Relaxed point defects in Be2SnGeAs4 (I-4)

Each is one defect in a periodic cell, named by the atoms that it adds and removes. Nearby atoms may have rearranged, and its site needn't be the most stable one. Unless it was free, the lattice is the bulk crystal's, which may come from another functional.

Li in place of one Be atom (As64Be31Ge16LiSn16, charge -1), relaxed in r2SCAN:
128
Lattice="11.0178 11.0178 0 -11.0178 11.0178 0 0 11.0178 11.079" pbc="T T T"
Sn -2.746 2.772 0.018
Be 5.508 5.51 0.001
Sn -8.258 8.263 0.003
Sn 2.749 8.255 0.007
Be 5.512 11.037 -0.001
Sn -8.28 13.74 0.025
Sn -2.751 19.273 0.006
As -1.215 4.316 1.368
As -4.389 6.839 1.45
As -6.639 9.696 1.428
As -1.158 9.713 1.422
As 4.351 9.721 1.421
As -9.818 12.219 1.408
As 1.156 12.322 1.45
As -6.674 15.225 1.427
As -1.16 15.226 1.424
As 4.349 15.227 1.423
As -4.356 17.825 1.448
As 1.154 17.833 1.448
As -1.169 20.737 1.437
As 1.163 6.808 1.464
As -4.353 12.321 1.452
As 6.668 12.32 1.451
Ge -2.778 5.535 2.735
Ge -8.245 10.987 2.741
Li -0.003 2.784 2.77
Be -5.507 8.279 2.774
Be 0.002 8.274 2.772
Be 5.511 8.278 2.767
Ge -2.753 11.011 2.768
Ge 2.756 11.017 2.772
Be -5.51 13.788 2.77
Be 0.002 13.787 2.771
Be 5.514 13.786 2.767
Ge -8.236 16.544 2.804
Ge -2.758 16.523 2.772
Ge 2.752 16.526 2.768
Be 0.003 19.299 2.773
Ge -2.785 22.012 2.801
As -1.45 7.095 4.102
As -4.048 9.415 4.106
As 1.455 9.42 4.102
As -6.96 12.602 4.096
As -1.45 12.611 4.106
As 4.061 12.615 4.107
As -4.058 14.928 4.106
As 1.454 14.929 4.103
As 6.968 14.934 4.087
As -1.451 18.121 4.106
As 4.055 18.122 4.108
As -6.935 18.155 4.104
As -4.079 20.405 4.101
As 1.456 20.439 4.102
As -9.453 14.974 4.155
As -1.548 23.576 4.152
Be -2.742 8.27 5.54
Be 2.76 8.279 5.544
Sn -5.508 11.012 5.536
Sn 0 11.01 5.546
Be -2.753 13.784 5.543
Be 2.756 13.784 5.544
Sn -10.991 16.506 5.519
Sn -5.515 16.528 5.541
Sn -0.002 16.521 5.546
Sn 5.509 16.513 5.534
Be -2.756 19.291 5.543
Be 2.748 19.293 5.54
Sn -5.505 22.025 5.541
Sn -0.024 22.039 5.521
Be -8.215 13.799 5.565
Be 8.232 13.769 5.555
As 1.594 23.489 6.948
As -1.599 9.564 6.996
As -3.91 12.469 6.969
As 1.592 12.475 6.971
As -7.087 15.073 7.01
As -1.599 15.074 6.996
As 3.909 15.077 6.996
As -9.428 17.978 6.959
As -3.912 17.979 6.969
As 1.596 17.979 6.971
As 7.104 17.977 6.962
As -7.11 20.592 6.995
As -1.593 20.589 6.984
As 3.911 20.584 6.988
As -3.928 23.496 6.976
As -1.594 26.093 6.973
Be -2.747 11.035 8.318
Be 2.757 11.035 8.318
Ge -5.496 13.776 8.321
Ge -0.003 13.77 8.325
Be -8.262 16.543 8.304
Be -2.753 16.542 8.315
Be 2.751 16.535 8.32
Be 8.271 16.533 8.301
Ge -11.01 19.268 8.3
Ge -5.51 19.282 8.309
Ge -0.007 19.291 8.298
Ge 5.508 19.276 8.309
Be -2.751 22.051 8.303
Be 2.752 22.054 8.301
Ge -5.519 24.779 8.319
Ge 0 24.787 8.294
As -4.203 15.363 9.648
As -6.814 17.683 9.636
As -1.295 17.702 9.623
As 4.207 17.681 9.645
As -9.718 20.861 9.632
As -4.201 20.881 9.64
As 1.306 20.878 9.64
As 6.813 20.874 9.646
As -6.814 23.198 9.649
As -1.298 23.193 9.635
As 4.209 23.191 9.635
As -4.205 26.384 9.639
As 1.302 26.384 9.638
As -1.301 28.697 9.635
As -1.302 12.175 9.658
As 1.302 15.364 9.661
Be -5.512 16.544 11.073
Be -0.013 16.579 11.056
Sn -2.762 19.271 11.078
Be -11 22.01 11.061
Be -5.506 22.045 11.076
Be 0.001 22.047 11.076
Sn -2.756 24.782 11.075
Sn 2.754 24.784 11.074
Be 0.001 27.556 11.075

Li in place of one Be atom (As64Be31Ge16LiSn16, atomic moments summing to 0.6 μB), relaxed in r2SCAN:
128
Lattice="11.0178 11.0178 0 -11.0178 11.0178 0 0 11.0178 11.079" pbc="T T T"
Be 5.508 5.508 0.002
Sn -2.765 8.255 0.001
Sn 2.75 8.259 0.005
Be 0 11.026 -0.001
Be 5.511 11.032 0.001
Sn -8.279 13.741 0.024
Sn 8.268 13.782 0.022
Be -0.001 16.534 -0.001
Sn -2.754 19.273 0.007
Sn 2.755 19.277 0.004
As -1.222 4.33 1.362
As -4.391 6.843 1.449
As -6.639 9.694 1.426
As -1.16 9.716 1.423
As 4.351 9.724 1.423
As -9.815 12.226 1.412
As -6.673 15.227 1.427
As -1.161 15.226 1.426
As 4.346 15.227 1.425
As -4.357 17.828 1.45
As -1.169 20.738 1.438
As 1.165 6.817 1.463
As -4.354 12.321 1.451
As 1.154 12.323 1.452
As 6.667 12.322 1.457
As 1.153 17.833 1.451
Ge -2.783 5.536 2.743
Ge -8.243 10.98 2.743
Li -0.013 2.778 2.768
Be -5.512 8.274 2.776
Be -0.003 8.271 2.773
Be 5.506 8.274 2.766
Ge -2.755 11.011 2.771
Ge 2.755 11.016 2.774
Be -5.514 13.781 2.768
Be -0.002 13.782 2.772
Be 5.509 13.782 2.769
Ge -8.232 16.548 2.798
Ge -2.759 16.52 2.772
Ge 2.75 16.522 2.772
Be -0.002 19.291 2.773
Ge -2.784 22.007 2.805
As -1.454 7.104 4.105
As -4.053 9.418 4.107
As 1.451 9.423 4.104
As -6.961 12.602 4.094
As -1.453 12.613 4.108
As 4.058 12.617 4.11
As -4.06 14.927 4.105
As 1.45 14.928 4.106
As 6.963 14.937 4.09
As -1.454 18.121 4.108
As 4.051 18.124 4.109
As -6.935 18.159 4.109
As -4.082 20.406 4.106
As 1.451 20.441 4.102
As -9.458 14.993 4.16
As -1.551 23.581 4.155
Be -2.746 8.269 5.543
Be 2.758 8.276 5.546
Sn -0.003 11.012 5.548
Be -2.754 13.78 5.544
Be 2.755 13.781 5.547
Sn -11.001 16.515 5.527
Sn -5.514 16.526 5.539
Sn -0.004 16.521 5.548
Sn 5.505 16.515 5.536
Be -2.757 19.284 5.546
Be 2.747 19.288 5.543
Sn -5.507 22.027 5.542
Sn -0.029 22.035 5.523
Sn 5.507 22.029 5.538
Be -8.223 13.776 5.561
Be 8.229 13.765 5.558
As 1.59 23.488 6.95
As -1.599 9.568 6.999
As -3.912 12.471 6.969
As 1.592 12.476 6.973
As -7.095 15.077 7.003
As -1.6 15.075 6.997
As 3.908 15.078 6.997
As -9.427 17.984 6.965
As -3.913 17.978 6.971
As 1.595 17.981 6.972
As 7.102 17.98 6.963
As -7.11 20.594 6.997
As -1.595 20.588 6.987
As 3.909 20.587 6.99
As -3.929 23.497 6.979
As -1.598 26.095 6.976
Be -2.752 11.03 8.319
Be 2.753 11.03 8.318
Ge -0.002 13.769 8.326
Be -8.271 16.534 8.304
Be -2.757 16.532 8.315
Be 2.749 16.531 8.319
Be 8.265 16.531 8.302
Ge -5.511 19.278 8.311
Ge -0.006 19.288 8.3
Ge 5.507 19.275 8.311
Be -2.755 22.046 8.303
Be 2.748 22.047 8.303
Ge -5.519 24.777 8.321
Ge -0.003 24.784 8.297
Ge 5.518 24.787 8.32
Ge 0.005 30.285 8.305
As -4.207 15.365 9.65
As -6.818 17.682 9.637
As -1.3 17.704 9.625
As 4.205 17.683 9.645
As -9.72 20.864 9.636
As -4.204 20.882 9.641
As 1.302 20.881 9.642
As 6.811 20.877 9.648
As -6.816 23.2 9.649
As -1.302 23.193 9.637
As 4.205 23.193 9.637
As -4.207 26.386 9.641
As 1.297 26.384 9.64
As -1.305 28.699 9.638
As -1.303 12.178 9.66
As 1.302 15.367 9.662
Be -5.513 16.535 11.078
Be -0.006 16.577 11.057
Be -11.003 22.006 11.066
Be -5.508 22.039 11.077
Sn -2.759 24.782 11.077
Sn 2.75 24.785 11.077

One interstitial H atom (As24Be12Ge6HSn6, charge +1), relaxed in r2SCAN:
49
Lattice="2.7544 -8.2633 -5.5395 2.7544 8.2633 -5.5395 8.2633 -2.7544 5.5395" pbc="T T T"
H 6.06 1.677 -8.76
Be 5.504 -2.784 -8.316
Ge 8.38 -0.132 -8.252
Be 5.289 3.006 -8.107
As 4.037 -3.92 -6.974
As 6.943 -1.634 -6.96
As 4.023 1.565 -6.941
Sn 5.556 -5.451 -5.566
Be 8.253 2.71 -5.554
Be 8.261 -2.786 -5.543
Sn 5.522 -0.008 -5.527
Sn 11.011 -0.045 -5.525
Sn 5.488 5.486 -5.509
As 4.147 -7.28 -4.319
As 7.108 -4.057 -4.058
As 12.597 -4.087 -4.092
As 3.911 -1.46 -4.108
As 9.405 -1.479 -4.097
As 7.101 1.442 -4.089
As 3.901 4.02 -4.089
Be 8.273 -5.539 -2.767
Ge 11.001 -2.77 -2.78
Ge 5.498 -2.741 -2.764
Be 2.752 -0.013 -2.782
Be 8.257 -0.022 -2.773
Ge 5.505 2.735 -2.76
Ge 10.977 2.729 -2.78
Be 8.275 5.442 -2.779
As 1.311 -1.217 -1.475
As 6.828 -6.697 -1.428
As 9.705 -4.354 -1.431
As 4.207 -4.346 -1.418
As 6.817 -1.17 -1.43
As 4.195 1.14 -1.425
As 9.691 1.139 -1.428
As 6.811 4.325 -1.428
Be 10.954 5.376 -0.093
Be 11.019 -5.504 -0.015
Sn 8.257 -2.766 0.01
Be 5.516 -0.02 -0.008
Be 10.986 -0.009 0.008
Sn 8.243 2.727 0.011
As 9.822 -6.785 1.41
As 6.659 -4.243 1.419
As 4.408 -1.372 1.425
As 9.845 -1.313 1.45
As 6.659 1.271 1.45
Ge 8.253 -0.023 2.776
As 6.945 -1.623 4.099

One interstitial H atom (As24Be12Ge6HSn6, charge -1), loosely relaxed in r2SCAN:
49
Lattice="2.7544 -8.2633 -5.5395 2.7544 8.2633 -5.5395 8.2633 -2.7544 5.5395" pbc="T T T"
Be 5.53 -2.802 -8.353
As 4.09 -3.929 -6.991
As 6.958 -1.624 -7.006
As 4.081 1.578 -7
Be 8.279 -2.777 -5.586
Sn 5.519 -0.029 -5.559
Sn 5.532 -5.523 -5.544
As 3.894 4.002 -4.151
As 3.923 -6.971 -4.123
As 7.123 -4.054 -4.114
As 12.666 -4.06 -4.126
As 3.917 -1.483 -4.12
As 9.448 -1.477 -4.146
As 7.1 1.437 -4.121
H 8.173 -8.363 -2.95
Ge 5.514 -8.23 -2.754
Be 2.774 -5.518 -2.799
Be 8.272 -5.505 -2.787
Ge 5.499 -2.787 -2.77
Ge 11.048 -2.768 -2.804
Be 2.746 -0.042 -2.791
Be 8.287 -0.026 -2.814
Ge 5.488 2.733 -2.794
Be 8.328 5.443 -2.746
As 9.73 -4.356 -1.454
As 6.843 -1.184 -1.474
As 4.196 1.126 -1.457
As 9.721 1.14 -1.468
As 6.83 4.319 -1.462
As 6.818 -6.624 -1.413
As 4.171 -4.356 -1.431
As 1.335 -1.212 -1.44
Be 5.557 0.004 -0.083
Sn 8.285 -8.27 -0.047
Be 5.484 -5.511 -0.029
Be 11.034 -5.539 -0.037
Sn 8.258 -2.783 0.001
Be 0.073 -0.025 -0.03
Be 11.013 -0.047 -0.048
Sn 8.298 2.742 -0.002
Sn 2.827 -2.691 0.119
As 9.875 -6.829 1.413
As 6.653 -4.248 1.431
As 9.873 -1.331 1.41
As 6.672 1.289 1.429
As 4.602 -1.12 1.639
Ge 8.284 -5.522 2.751
Ge 8.283 -0.024 2.757
As 7.018 -1.642 4.127

One interstitial H atom (As24Be12Ge6HSn6, atomic moments summing to 0.6 μB), loosely relaxed in r2SCAN:
49
Lattice="2.7544 -8.2633 -5.5395 2.7544 8.2633 -5.5395 8.2633 -2.7544 5.5395" pbc="T T T"
Be 5.523 -2.782 -8.329
Ge 8.234 0.023 -8.274
As 4.078 -3.937 -6.993
As 6.951 -1.62 -6.976
As 4.084 1.582 -6.99
Sn 5.532 -5.524 -5.551
Be 8.283 -2.775 -5.57
Sn 5.514 -0.016 -5.542
As 3.923 -6.961 -4.111
As 7.122 -4.064 -4.117
As 12.655 -4.052 -4.105
As 3.924 -1.488 -4.119
As 9.445 -1.48 -4.124
As 7.117 1.442 -4.115
As 3.921 4.027 -4.114
H 8.076 -8.477 -3.038
Be 2.764 -5.513 -2.792
Be 8.271 -5.532 -2.799
Ge 5.524 -2.772 -2.782
Ge 11.039 -2.766 -2.781
Be 2.77 -0.029 -2.802
Be 8.292 -0.018 -2.805
Ge 5.523 2.736 -2.781
Be 8.314 5.445 -2.748
As 9.724 -4.372 -1.456
As 6.848 -1.178 -1.468
As 4.207 1.139 -1.465
As 9.733 1.151 -1.458
As 6.822 -6.655 -1.418
As 4.221 -4.363 -1.44
As 1.339 -1.168 -1.442
As 6.836 4.326 -1.445
Be 5.555 0.009 -0.089
Sn 8.283 -8.277 -0.012
Be 5.52 -5.512 -0.011
Be 11.034 -5.536 -0.035
Sn 2.776 -2.768 0.004
Sn 8.28 -2.772 -0.013
Be 0.053 -0.013 -0.01
Be 11.031 -0.024 -0.044
Sn 8.317 2.759 -0.007
As 9.874 -6.815 1.424
As 6.684 -4.225 1.429
As 9.882 -1.317 1.418
As 6.706 1.296 1.394
As 4.507 -1.166 1.581
Ge 8.284 -5.512 2.758
Ge 8.281 -0.027 2.753
As 7 -1.633 4.124

In in place of one Sn atom (As64Be32Ge16InSn15, charge -1), relaxed in r2SCAN:
128
Lattice="11.0178 11.0178 0 -11.0178 11.0178 0 0 11.0178 11.079" pbc="T T T"
Be -0.002 0.008 0.003
Sn 2.748 8.258 0
Sn -8.272 13.755 0.007
Sn 8.257 13.768 0.011
Sn -2.752 19.276 0.006
Sn 2.758 19.271 0.012
As -1.155 4.215 1.423
As -4.354 6.812 1.45
As -6.666 9.727 1.425
As -1.161 9.715 1.423
As 4.348 9.715 1.428
As -4.353 12.318 1.45
As 1.158 12.32 1.447
As 6.657 12.312 1.445
As -6.671 15.222 1.426
As -1.162 15.224 1.427
As 4.348 15.227 1.427
As -4.355 17.826 1.447
As 1.149 17.821 1.443
As -1.164 20.741 1.435
As 1.154 6.808 1.45
As -9.865 12.31 1.459
Be -5.513 8.276 2.765
Be 0 8.274 2.768
Be 5.514 8.276 2.772
Ge -2.759 11.01 2.772
Ge 2.755 11.017 2.774
Ge 8.271 11.047 2.785
Be -5.512 13.779 2.773
Be 0.003 13.783 2.769
Be 5.514 13.785 2.765
Be 10.995 13.776 2.771
Ge -8.27 16.517 2.774
Ge -2.755 16.528 2.774
Ge 2.754 16.53 2.768
Ge 8.257 16.518 2.77
Be 0.023 19.298 2.769
Ge 2.736 22 2.789
As -1.448 7.097 4.103
As -4.061 9.414 4.103
As 1.453 9.416 4.102
As -6.97 12.606 4.101
As -1.452 12.611 4.105
As 4.063 12.614 4.106
As -9.57 14.915 4.103
As -4.06 14.928 4.101
As 1.451 14.931 4.1
As 6.959 14.923 4.106
As -6.957 18.115 4.104
As -1.447 18.128 4.105
As 4.058 18.124 4.11
As -4.047 20.437 4.095
As 1.44 20.427 4.104
As -1.442 23.63 4.105
Be -2.755 8.267 5.536
Be 2.76 8.271 5.539
Sn -0.002 11.009 5.541
Be -2.759 13.781 5.539
Be 2.755 13.785 5.537
Be 8.275 13.775 5.518
Sn -0.001 16.529 5.545
Sn 5.507 16.519 5.532
Be 2.743 19.296 5.521
Sn -5.501 22.025 5.537
In -0.001 22.027 5.541
Sn 5.497 22.028 5.539
Sn -0.003 27.527 5.544
Sn -5.511 16.519 5.551
Be -2.749 19.3 5.553
Be 2.748 24.787 5.556
As -1.6 9.56 6.988
As -3.919 12.471 6.969
As 1.594 12.473 6.966
As -7.112 15.072 6.984
As -1.602 15.075 6.987
As 3.914 15.071 6.989
As -9.421 17.978 6.965
As -3.911 17.981 6.962
As 1.592 17.99 6.972
As 7.101 17.978 6.967
As -7.103 20.581 6.99
As -1.604 20.588 6.984
As 3.899 20.583 6.99
As -3.904 23.485 6.963
As 1.599 23.479 6.966
As -1.595 26.077 6.992
Be -2.753 11.03 8.308
Be 2.756 11.027 8.308
Ge -0.007 13.771 8.311
Be -8.261 16.534 8.311
Be -2.752 16.543 8.311
Be 2.754 16.539 8.304
Be 8.269 16.532 8.303
Ge -5.505 19.276 8.314
Ge -0.033 19.291 8.295
Ge 5.5 19.279 8.308
Be -2.745 22.024 8.305
Be 2.75 22.069 8.308
Ge -5.504 24.781 8.308
Ge 0.03 24.773 8.296
Ge 5.501 24.791 8.314
Ge 0.001 30.294 8.31
As -1.307 12.173 9.644
As -4.202 15.366 9.644
As 1.307 15.363 9.644
As -6.813 17.682 9.641
As -1.295 17.677 9.643
As 4.203 17.679 9.642
As -9.711 20.872 9.649
As -4.209 20.882 9.648
As 1.3 20.872 9.637
As 6.815 20.872 9.643
As -6.813 23.19 9.64
As -1.295 23.189 9.632
As 4.212 23.186 9.646
As -4.201 26.381 9.646
As 1.299 26.389 9.647
As -1.305 28.699 9.639
Be -5.508 16.537 11.077
Be -0.001 16.536 11.076
Be 5.508 16.532 11.077
Sn -2.76 19.27 11.071
Be -5.51 22.043 11.078
Be 0.002 22.045 11.073
Be 5.51 22.044 11.077
Sn -2.75 24.774 11.075
Sn 2.755 24.788 11.072
Be 0.001 27.552 11.075

In in place of one Sn atom (As64Be32Ge16InSn15, atomic moments summing to 0.6 μB), relaxed in r2SCAN:
128
Lattice="11.0178 11.0178 0 -11.0178 11.0178 0 0 11.0178 11.079" pbc="T T T"
Be 0 5.513 0.005
Sn 2.744 8.256 0.004
Be -5.51 11.019 0.007
Be -0.002 11.02 0.003
Be 5.507 11.015 0.007
Sn -8.275 13.755 0.012
Sn -2.753 13.755 0.002
Sn 2.747 13.766 0.002
Sn 8.258 13.765 0.017
Be -5.51 16.527 0.006
Be -0.003 16.527 0.005
Be 5.508 16.529 0.007
Sn -2.752 19.276 0.014
Sn 2.755 19.271 0.019
Be 0.002 22.039 0.008
As -1.157 4.215 1.428
As -6.665 9.725 1.431
As -1.162 9.713 1.432
As 4.346 9.713 1.435
As -6.672 15.222 1.431
As -1.166 15.224 1.434
As 4.348 15.223 1.434
As -1.16 20.741 1.438
As -4.355 6.812 1.457
As 1.155 6.809 1.458
As -9.862 12.31 1.465
As -4.354 12.321 1.456
As 1.153 12.319 1.457
As 6.658 12.312 1.453
As -4.354 17.827 1.456
As 1.149 17.821 1.45
Be -0.004 8.267 2.775
Ge -2.761 11.006 2.777
Ge 2.753 11.013 2.78
Be -5.517 13.774 2.777
Be -0.004 13.778 2.776
Be 5.51 13.775 2.773
Be 10.995 13.77 2.774
Ge -8.268 16.514 2.782
Ge -2.753 16.524 2.785
Ge 2.754 16.524 2.776
Ge 8.255 16.513 2.777
Be -5.508 19.285 2.777
Be 0.017 19.288 2.774
Be 5.499 19.285 2.773
Ge 2.738 21.995 2.795
Ge -2.743 22.053 2.792
As -1.454 7.098 4.11
As -4.065 9.414 4.109
As 1.45 9.415 4.109
As -6.97 12.606 4.108
As -1.456 12.61 4.112
As 4.06 12.612 4.114
As -9.572 14.918 4.11
As -4.062 14.928 4.108
As 1.45 14.928 4.107
As 6.955 14.923 4.116
As -6.959 18.117 4.112
As -1.449 18.131 4.115
As 4.053 18.124 4.119
As -4.052 20.44 4.104
As 1.436 20.43 4.111
As -1.446 23.64 4.109
Sn -0.005 11.007 5.547
Be -2.759 13.776 5.546
Be 2.755 13.777 5.546
Sn -0.004 16.524 5.549
Sn 5.504 16.518 5.545
Be -8.26 19.283 5.547
Be 2.742 19.286 5.535
Be 8.261 19.28 5.544
Sn -5.504 22.026 5.548
Sn 5.494 22.025 5.545
Be -2.744 24.787 5.536
Sn -0.006 27.527 5.549
Sn -5.511 16.517 5.554
Be -2.75 19.294 5.56
In -0.003 22.024 5.555
Be 2.749 24.781 5.56
As -1.601 9.56 6.995
As -3.919 12.468 6.973
As 1.592 12.472 6.972
As -7.112 15.076 6.992
As -1.601 15.073 6.996
As 3.911 15.072 6.998
As -9.424 17.978 6.972
As -3.91 17.98 6.969
As 1.588 17.987 6.978
As 7.102 17.977 6.975
As -7.105 20.581 6.998
As -1.602 20.59 6.995
As 3.899 20.584 6.997
As -3.906 23.486 6.973
As 1.599 23.488 6.973
As -1.595 26.082 7.001
Be 2.753 11.023 8.314
Ge -0.005 13.766 8.321
Be -2.759 16.533 8.316
Be 2.75 16.534 8.311
Ge -5.505 19.272 8.32
Ge -0.031 19.285 8.305
Ge 5.501 19.274 8.314
Be -2.752 22.017 8.312
Be 8.259 22.039 8.313
Be 2.741 22.053 8.311
Ge -5.506 24.778 8.316
Ge 0.026 24.769 8.309
Ge 5.502 24.786 8.316
Be -2.754 27.543 8.313
Be 2.752 27.548 8.317
Ge 0 30.292 8.32
As -1.31 12.17 9.65
As -6.815 17.682 9.649
As -1.3 17.675 9.649
As 4.202 17.681 9.649
As 1.295 20.873 9.647
As -6.816 23.19 9.649
As -1.302 23.188 9.641
As 4.207 23.188 9.65
As -1.308 28.699 9.648
As -4.206 15.365 9.652
As 1.305 15.366 9.651
As -9.71 20.873 9.654
As -4.212 20.881 9.656
As 6.811 20.872 9.651
As -4.206 26.382 9.653
As 1.297 26.391 9.655
Sn -2.76 19.269 11.077

Bi in place of one Sn atom (As24Be12BiGe6Sn5, charge -1), relaxed in r2SCAN:
48
Lattice="2.7544 -8.2633 -5.5395 2.7544 8.2633 -5.5395 8.2633 -2.7544 5.5395" pbc="T T T"
Be 5.505 -2.763 -8.347
Ge 8.26 -0.016 -8.31
As 7.037 -1.713 -7.06
As 3.958 1.727 -7.066
As 4.061 -3.886 -6.974
Sn 5.495 -5.504 -5.525
Be 8.248 -2.765 -5.533
Be 13.74 -2.755 -5.535
Bi 5.505 0.023 -5.509
Sn 10.971 -0.009 -5.503
Be 2.756 2.761 -5.536
Sn 5.508 5.514 -5.522
As 3.891 -6.969 -4.094
As 7.09 -4.046 -4.084
As 12.597 -4.041 -4.087
As 9.344 -1.464 -4.088
As 3.905 4.037 -4.107
As 3.776 -1.558 -3.996
As 7.243 1.591 -3.962
Be 2.739 -5.489 -2.8
Be 8.258 -5.51 -2.768
Ge 10.986 -2.722 -2.771
Ge 11.008 2.76 -2.752
Ge 5.477 -2.755 -2.739
Be 2.736 -0.006 -2.737
Be 8.27 0.009 -2.739
Ge 5.526 2.792 -2.738
As 9.689 -9.849 -1.42
As 6.805 -6.659 -1.433
As 4.19 -4.375 -1.416
As 9.696 -4.344 -1.429
As 1.283 -1.148 -1.402
As 6.813 -1.149 -1.424
As 9.729 1.144 -1.405
As 4.2 1.166 -1.424
As 6.803 4.411 -1.411
Be 5.524 -5.49 -0.005
Be 10.992 -5.514 -0.029
Sn 8.277 -2.725 0.034
Be 5.518 0.016 -0.012
Sn 8.261 2.773 -0.027
As 9.84 -6.788 1.419
As 6.661 -4.193 1.445
As 4.369 -1.278 1.426
As 6.665 1.314 1.439
As 9.885 -1.271 1.47
Be 5.501 -2.739 2.765
Ge 8.254 0.019 2.786

Bi in place of one Sn atom (As24Be12BiGe6Sn5, atomic moments summing to 0.5 μB), relaxed in r2SCAN:
48
Lattice="2.7544 -8.2633 -5.5395 2.7544 8.2633 -5.5395 8.2633 -2.7544 5.5395" pbc="T T T"
Be 5.505 -2.775 -8.349
As 7.03 -1.688 -7.056
As 3.987 1.688 -7.061
As 4.071 -3.911 -6.982
Sn 5.508 -5.514 -5.538
Be 8.266 -2.775 -5.545
Bi 5.51 0.005 -5.525
Sn 10.999 -0.016 -5.531
As 3.915 -6.979 -4.105
As 7.097 -4.057 -4.097
As 12.606 -4.049 -4.098
As 9.388 -1.466 -4.106
As 3.92 4.033 -4.113
As 3.815 -1.555 -4.018
As 7.209 1.544 -4.007
Ge 5.528 -8.269 -2.779
Be 2.766 -5.503 -2.806
Be 8.267 -5.519 -2.784
Ge 10.995 -2.746 -2.783
Be 2.741 -0.006 -2.752
Be 8.284 -0.012 -2.754
Ge 11.021 2.753 -2.763
Ge 5.501 -2.774 -2.743
Ge 5.522 2.775 -2.749
As 9.707 -9.862 -1.434
As 6.824 -6.67 -1.438
As 4.201 -4.378 -1.424
As 9.708 -4.356 -1.441
As 1.299 -1.163 -1.416
As 6.822 -1.163 -1.436
As 4.207 1.157 -1.436
As 9.722 1.156 -1.422
As 6.824 4.373 -1.426
Be 5.536 -5.503 -0.016
Be 11.006 -5.532 -0.036
Sn 2.765 -2.76 0.005
Sn 8.279 -2.749 0.004
Be 5.521 -0.001 -0.022
Be 11.012 -0.003 -0.005
Sn 8.265 2.758 -0.009
Be 11.006 5.502 -0.007
As 9.847 -6.808 1.423
As 6.68 -4.206 1.438
As 4.37 -1.295 1.424
As 6.671 1.295 1.431
As 9.87 -1.294 1.451
Be 5.515 -2.755 2.757
Ge 8.262 0.005 2.775

Bi in place of one Sn atom (As64Be32BiGe16Sn15, charge +1), relaxed in r2SCAN:
128
Lattice="11.0178 11.0178 0 -11.0178 11.0178 0 0 11.0178 11.079" pbc="T T T"
Be -5.506 5.515 0
Be 0.008 5.512 0.002
Sn -2.75 8.252 0.016
Sn 2.755 8.252 0.003
Be 0 11.025 0.003
Sn -8.259 13.767 -0.001
Sn -2.756 13.77 0.005
Sn 2.75 13.76 0.013
Be -0.004 16.537 0.001
Sn -2.757 19.273 0.001
As -1.165 4.204 1.426
As 1.156 6.807 1.45
As -6.653 9.705 1.416
As -1.157 9.718 1.431
As 4.349 9.718 1.426
As -9.86 12.318 1.443
As -4.35 12.317 1.448
As 6.656 12.323 1.442
As -6.664 15.227 1.427
As -1.157 15.228 1.429
As 4.351 15.224 1.426
As 1.167 17.823 1.444
As -1.155 20.735 1.423
As -4.353 6.803 1.451
As 1.152 12.314 1.453
As -4.353 17.827 1.45
Ge -8.236 11.032 2.745
Ge 8.242 11 2.749
Be 0.025 2.78 2.755
Ge -2.75 5.51 2.775
Ge 2.76 5.511 2.768
Be -5.497 8.272 2.77
Be 0.005 8.273 2.769
Be 5.51 8.274 2.764
Ge -2.753 11.015 2.773
Ge 2.752 11.012 2.772
Be -5.5 13.785 2.763
Be 0.001 13.782 2.769
Be 5.506 13.78 2.769
Ge -2.758 16.521 2.77
Ge 2.751 16.511 2.773
Be -0.012 19.275 2.752
As 1.522 20.373 4.04
As -1.446 7.106 4.108
As -4.052 9.415 4.101
As 1.451 9.416 4.101
As -6.944 12.61 4.107
As -1.444 12.608 4.105
As 4.059 12.609 4.105
As -9.56 14.934 4.098
As -4.053 14.921 4.101
As 1.453 14.917 4.104
As 6.96 14.927 4.093
As -6.956 18.124 4.106
As -1.446 18.114 4.105
As 4.068 18.11 4.095
As -4.064 20.437 4.105
As -1.502 23.687 4.057
Be -2.751 8.274 5.54
Be 2.753 8.272 5.536
Sn 0 11.007 5.542
Be -8.245 13.8 5.517
Be -2.748 13.778 5.536
Be 2.757 13.776 5.54
Sn -11.015 16.525 5.54
Sn -5.51 16.514 5.532
Sn -0.002 16.506 5.539
Be -2.768 19.269 5.52
Sn -5.519 22.029 5.546
Bi 0 22.014 5.537
Sn 5.52 22.023 5.543
Be 8.246 13.795 5.561
Sn 5.51 16.516 5.551
Be 2.779 19.273 5.556
As -1.598 9.564 6.99
As -3.908 12.47 6.964
As 1.596 12.468 6.965
As -7.102 15.072 7
As -1.598 15.066 6.991
As 3.905 15.072 6.989
As -9.422 17.983 6.968
As -3.921 17.973 6.976
As 1.592 17.972 6.963
As 7.108 17.981 6.966
As -7.114 20.58 6.987
As 3.917 20.58 6.99
As -3.922 23.491 6.972
As 1.648 23.551 7.016
As -1.599 26.101 6.989
As -1.663 20.517 7.052
Be -2.751 11.026 8.308
Be 2.758 11.03 8.308
Ge 0.002 13.764 8.311
Ge 5.501 13.774 8.315
Be -8.261 16.543 8.307
Be -2.752 16.528 8.309
Be 2.757 16.536 8.313
Be 8.264 16.543 8.314
Ge -5.521 19.278 8.309
Ge 0.013 19.251 8.34
Ge 5.511 19.274 8.314
Ge 11.015 19.28 8.312
Be 2.772 22.03 8.322
Be -2.77 22.066 8.326
Ge -0.02 24.812 8.338
Ge 5.516 24.778 8.313
As -1.3 12.167 9.639
As -4.203 15.363 9.646
As 1.306 15.363 9.645
As -6.809 17.675 9.642
As 4.207 17.679 9.641
As -9.711 20.876 9.642
As 1.306 20.876 9.649
As 6.815 20.875 9.644
As -6.809 23.187 9.642
As -1.304 23.188 9.648
As 4.205 23.193 9.645
As -4.204 26.385 9.644
As -1.301 28.699 9.643
As -1.312 17.664 9.654
As -4.202 20.86 9.65
As 1.316 26.391 9.654
Be 0.004 11.026 11.073
Be 5.512 16.537 11.077
Sn -8.262 19.274 11.069
Be 5.508 22.04 11.075
Be -5.502 22.05 11.075
Sn 8.264 24.776 11.073
